Relaxed crystal structures

Be3O2F2 (P-4m2), relaxed in r2SCAN+rVV10:
{"group": "P-4m2", "cell": {"a": 2.682, "c": 7.648}, "sites": [["Be", "1a", 0, 0, 0], ["O", "2g", 0, 0.5, 0.124], ["Be", "2f", 0.5, 0.5, 0.2475], ["F", "2g", 0, 0.5, 0.6461]]}

Ni2OF2 (P-3m1), relaxed in r2SCAN+rVV10:
{"group": "P-3m1", "cell": {"a": 3.001, "c": 6.557}, "sites": [["O", "1a", 0, 0, 0], ["Ni", "2d", "1/3", "2/3", 0.1779], ["F", "2d", "1/3", "2/3", 0.6698]]}

Be2OF2 (Cmc21), relaxed in r2SCAN+rVV10:
{"group": "Cmc2_1", "cell": {"a": 2.68, "b": 14.42, "c": 4.374}, "sites": [["Be", "4a", 0, 0.2743, -0.0049], ["O", "4a", 0, 0.2797, 0.3685], ["Be", "4a", 0, 0.3868, 0.5], ["F", "4a", 0, 0.3744, 0.8569], ["F", "4a", 0, 0.0655, 0.9105]]}

Be3O2F2 (Pmc21), relaxed in r2SCAN+rVV10:
{"group": "Pmc2_1", "cell": {"a": 2.682, "b": 9.518, "c": 4.371}, "sites": [["Be", "2a", 0, 0.0834, 0.4914], ["O", "2a", 0, 0.0795, 0.8695], ["Be", "2b", 0.5, 0.1605, 0.995], ["O", "2b", 0.5, 0.1661, 0.3681], ["Be", "2b", 0.5, 0.3288, 0.4996], ["F", "2b", 0.5, 0.3118, 0.8567], ["F", "2a", 0, 0.4004, 0.4084]]}

Be2OF2 (Cmc21), relaxed in r2SCAN:
{"group": "Cmc2_1", "cell": {"a": 2.686, "b": 14.907, "c": 4.386}, "sites": [["Be", "4a", 0, 0.2734, 0.995], ["O", "4a", 0, 0.2789, 0.3681], ["Be", "4a", 0, 0.3826, 0.5005], ["F", "4a", 0, 0.37, 0.8564], ["F", "4a", 0, 0.071, 0.9133]]}

Be3O2F2 (Cmc21), relaxed in r2SCAN+rVV10:
{"group": "Cmc2_1", "cell": {"a": 2.682, "b": 19.213, "c": 4.365}, "sites": [["Be", "4a", 0, 0.0415, 0.4914], ["O", "4a", 0, 0.0392, 0.8696], ["Be", "4a", 0, 0.5793, 0.995], ["O", "4a", 0, 0.5826, 0.3682], ["Be", "4a", 0, 0.6633, 0.4998], ["F", "4a", 0, 0.6541, 0.8568], ["F", "4a", 0, 0.1991, 0.4097]]}

Be3O2F2 (Cmc21), relaxed in r2SCAN:
{"group": "Cmc2_1", "cell": {"a": 2.688, "b": 19.55, "c": 4.377}, "sites": [["Be", "4a", 0, 0.0408, 0.4914], ["O", "4a", 0, 0.0386, 0.8696], ["Be", "4a", 0, 0.578, 0.9951], ["O", "4a", 0, 0.5812, 0.3681], ["Be", "4a", 0, 0.6605, 0.5004], ["F", "4a", 0, 0.6515, 0.8566], ["F", "4a", 0, 0.1958, 0.4119]]}
